Relaxed structures: F-43m CdTe(110) on Fm-3m Na2Se(110)

1 cell of CdTe(110) on 1 of Na2Se(110), with [1-10] along [1-10]; the film is strained by +3.2% and +3.2% in the plane and −2.7% along its normal. The learned potential PET-MAD placed the film on the substrate, for up to three pairs of terminations. DFT then relaxed up to 6 Å on each side of the interface, with the rest of the substrate held and the rest of the film rigid, and the same atoms of each slab alone.

The strained slab of F-43m CdTe(110) alone (10 Cd and 10 Te atoms), relaxed in r2SCAN+rVV10:
20
Lattice="4.7628 0 0 0 6.7356 0 0 0 33.6" pbc="T T F"
Te 2.387 3.927 6.557
Cd 0.005 5.181 7.325
Cd 2.385 2.326 8.873
Te 0 0.714 8.961
Te 2.382 4.045 11.181
Cd 0 5.661 11.181
Te 0.001 0.677 13.427
Cd 2.382 2.293 13.428
Te 2.382 4.045 15.673
Cd 0 5.661 15.674
Te 0.001 0.677 17.919
Cd 2.382 2.293 17.92
Te 2.382 4.045 20.166
Cd 0 5.661 20.166
Te 0.001 0.677 22.412
Cd 2.382 2.293 22.412
Te 2.384 4.078 24.641
Cd 0.005 5.692 24.723
Cd 2.385 1.807 26.28
Te 0.003 0.548 27.043
